Relaxed surfaces of Cs2RbBi2Ta3O12 (Cm)

Miller indices refer to the conventional cell with roughly a = 13.0 Å, b = 7.5 Å, c = 8.4 Å, beta = 108.6°. A slab's termination, or an adsorbate's site, needn't be the most stable one. Unless it was free, the lattice is the bulk crystal's, which may come from another functional.

A (001) slab (4 Bi, 4 Cs, 24 O, 2 Rb and 6 Ta atoms), relaxed in r2SCAN+rVV10 with the first 11 atoms held:
40
Lattice="7.4711 0 0 -3.7356 6.5214 0 0 0 30.2383" pbc="T T F"
Cs 0 0 12.992
O 2.207 3.505 13.135
O 5.264 3.505 13.135
O 3.736 0.745 13.208
Bi 3.736 2.588 14.128
Bi 0 2.102 16.11
Rb 0 6.248 16.121
O 1.538 1.139 17.084
O 5.933 1.139 17.084
O 0 3.836 17.169
Cs 3.736 4.394 17.462
Bi 0 4.745 8.211
Rb 3.736 2.529 8.368
O 3.736 0.001 9.21
O -1.539 3.812 9.17
O 1.539 3.812 9.17
Cs 0 0.421 9.505
O 3.736 4.126 10.835
O 2.371 1.74 10.9
O 5.101 1.74 10.9
Ta -1.856 3.614 11.208
Ta 1.856 3.614 11.208
Ta 3.736 0.341 11.263
O 0 3.058 11.388
O -1.402 5.524 11.403
O 1.402 5.524 11.403
O 3.736 1.492 18.745
O -1.366 5.611 18.807
O 1.366 5.611 18.807
Ta 1.871 0.983 19.125
Ta 5.6 0.983 19.125
Ta 0 4.227 19.188
O 0 0.427 19.306
O -1.415 2.878 19.349
O 1.415 2.878 19.349
Cs 3.736 4.196 20.995
O 2.22 0.786 21.051
O 5.252 0.786 21.051
O 0 4.64 21.105
Bi 0 6.432 22.1

A (110) slab (4 Bi, 4 Cs, 24 O, 2 Rb and 6 Ta atoms), relaxed in r2SCAN+rVV10 with the first 11 atoms held:
40
Lattice="7.5155 0 0 -2.3112 8.0301 0 0 0 29.01" pbc="T T F"
Bi 4.102 1.442 12.991
O 3.145 6.102 13.213
O 0.381 6.18 13.213
Cs 5.67 4.582 14.426
O 4.138 0.168 14.584
O 1.753 4.162 14.648
Ta 1.755 6.202 14.611
Cs 0 0 14.732
O 0.357 6.196 15.975
O 3.186 6.234 15.978
Bi 1.824 2.903 16.276
O -2.038 7.849 7.002
Cs 1.752 7.96 7.847
O 5.516 5.082 8.242
Ta 5.505 6.968 8.532
O -0.501 7.449 9.532
O 3.978 7.378 9.521
Bi 5.518 3.844 9.926
O 3.968 4.815 10.849
O -0.516 4.893 10.849
O 1.732 6.539 10.865
Ta 3.575 6.71 11.45
Ta -0.128 6.8 11.464
O 5.645 0.581 11.949
Rb 1.614 3.633 11.88
O 5.496 6.919 11.871
O 2.492 0.654 11.965
O 5.537 5.402 17.192
O 0.231 3.666 17.308
O 3.364 3.697 17.329
Ta -0.107 5.697 17.833
Ta 3.667 5.725 17.825
O 1.781 5.763 18.285
Rb 5.558 2.551 18.563
O -0.588 7.378 18.596
O 4.149 7.414 18.586
O -0.602 4.955 19.628
O 4.159 4.989 19.627
Cs 1.793 3.498 20.15
Bi 5.545 6.567 20.087

A (100) slab (4 Bi, 4 Cs, 24 O, 2 Rb and 6 Ta atoms), relaxed in r2SCAN+rVV10 with the first 14 atoms held:
40
Lattice="7.4711 0 0 0 8.3561 0 0 0 30.1091" pbc="T T F"
O 1.409 3.246 13.522
O 6.062 3.246 13.522
O 0 5.62 13.748
Cs 3.736 5.521 14.371
Ta 0 3.834 14.723
Cs 3.736 2.079 14.962
O 0 2.112 15.738
Rb 0 7.382 15.701
O 1.362 4.602 15.954
O 6.109 4.602 15.954
O 2.197 6.92 17.346
O 5.274 6.92 17.346
O 3.736 4.579 17.366
Bi 0 1.827 17.777
Cs 0 3.276 8.583
Rb 3.736 4.855 9.565
O 2.366 2.385 9.765
O 5.105 2.385 9.765
Bi 3.736 0.79 10.315
O 1.493 4.757 11.049
O 5.978 4.757 11.049
O 0 2.427 11.286
Ta 1.86 2.796 11.679
Ta 5.611 2.796 11.679
Bi 0 6.029 11.704
O 2.369 0.964 11.99
O 5.102 0.964 11.99
O 3.736 3.404 12.016
Ta 1.851 4.946 17.774
Ta 5.62 4.946 17.774
Bi 3.736 8.196 17.883
O 0 5.418 18.162
O 1.539 3.07 18.283
O 5.932 3.07 18.283
O 2.24 5.274 19.762
O 5.231 5.274 19.762
O 3.736 7.886 19.937
Ta 3.736 6.073 20.546
Cs 0 4.222 21.21
O 3.736 5.879 22.295

A (10-1) slab (6 Bi, 6 Cs, 36 O, 3 Rb and 9 Ta atoms), relaxed in r2SCAN+rVV10 with the first 25 atoms held:
60
Lattice="7.4711 0 0 0 13.0559 0 0 0 30.5438" pbc="T T F"
O 2.197 7.171 12.873
O 5.274 7.171 12.873
Ta 3.736 3.479 13.064
O 2.207 12.871 13.492
O 5.264 12.871 13.492
O 2.373 2.56 14.186
O 5.098 2.56 14.186
Bi 3.736 6.997 14.232
O 3.736 4.976 14.442
Cs 0 4.354 14.548
O 0 1.215 14.619
Ta 1.863 0.916 15.123
Ta 5.608 0.916 15.123
Cs 3.736 10.559 15.435
O 3.736 0.695 15.706
O 0 9.835 15.716
Bi 0 7.813 16.102
O 1.409 12.299 16.077
O 6.062 12.299 16.077
Rb 3.736 3.694 16.738
O 1.538 1.987 16.829
O 5.933 1.987 16.829
Ta 0 11.351 17.02
O 1.528 7.686 17.448
O 5.943 7.686 17.448
Bi 0 6.699 8.817
O 1.353 5.164 9.531
O 6.118 5.164 9.531
O 1.365 7.703 10.189
O 6.106 7.703 10.189
Cs 3.736 9.113 10.224
O 3.736 6.307 10.752
Cs 0 2.786 10.893
Ta 1.864 6.019 11.162
Ta 5.607 6.019 11.162
O 3.736 1.944 11.811
O 0 5.884 11.867
O 2.304 4.351 12.116
O 5.167 4.351 12.116
Bi 3.736 13.002 12.122
Rb 0 8.84 12.357
Bi 0 1.792 18.159
O 1.381 10.435 18.182
O 6.09 10.435 18.182
Cs 3.736 12.543 18.393
O 0 12.811 18.452
O 3.736 8.996 18.598
Ta 1.856 8.798 19.034
Ta 5.616 8.798 19.034
Cs 0 5.463 19.491
O 0 8.564 19.632
O 2.258 6.981 19.977
O 5.213 6.981 19.977
Rb 0 11.297 20.742
O 2.231 9.713 20.825
O 5.24 9.713 20.825
Ta 3.736 6.476 20.981
O 3.736 4.72 21.251
Bi 3.736 9.661 22.2
O 3.736 7.596 22.536
